Relaxed surfaces of SiGeS4 (I222)

Miller indices refer to the conventional cell with roughly a = 10.8 Å, b = 6.4 Å, c = 5.7 Å. A slab's termination, or an adsorbate's site, needn't be the most stable one. Unless it was free, the lattice is the bulk crystal's, which may come from another functional.

A (110) slab (2 Ge, 8 S and 2 Si atoms), relaxed in r2SCAN:
12
Lattice="5.733 0 0 2.8665 6.233 0 0 0 22.5657" pbc="T T F"
S 4.358 3.88 7.268
S 1.373 1.849 8.382
Ge 2.867 3.427 8.849
Si 5.733 3.427 8.844
S 7.105 5.016 9.28
S 4.363 2.962 10.428
S 1.496 0.553 12.137
S 7.105 4.732 13.286
Si 2.866 0.088 13.722
Ge 5.733 0.088 13.717
S 4.239 1.666 14.184
S 4.358 5.868 15.298

A (110) slab with CO added as an adsorbate (1 C, 4 Ge, 1 O, 16 S and 4 Si atoms), relaxed in r2SCAN with the first 12 atoms held:
26
Lattice="2.8665 6.233 0 -8.5995 6.233 0 0 0 22.5657" pbc="T T F"
S -1.375 3.88 6.018
S -4.241 10.113 6.018
S -7.226 8.082 7.132
S -1.493 8.082 7.132
Ge -2.866 3.427 7.599
Si 0 3.427 7.594
Ge -5.733 9.66 7.599
Si -2.867 9.66 7.594
S -4.361 5.016 8.03
S 1.372 5.016 8.03
S -1.37 2.962 9.178
S -4.237 9.195 9.178
S -7.435 6.758 10.888
S -1.712 6.755 10.889
S -4.697 4.707 12.044
S 1.035 4.711 12.036
Si -6.07 6.295 12.478
Ge -3.203 6.297 12.475
Si -0.338 6.298 12.472
Ge 2.529 6.302 12.462
S -1.832 1.648 12.921
S -4.698 7.875 12.937
S -7.453 5.849 14.05
S -1.708 5.851 14.054
O -4.767 4.49 16.139
C -5.421 4.06 16.95
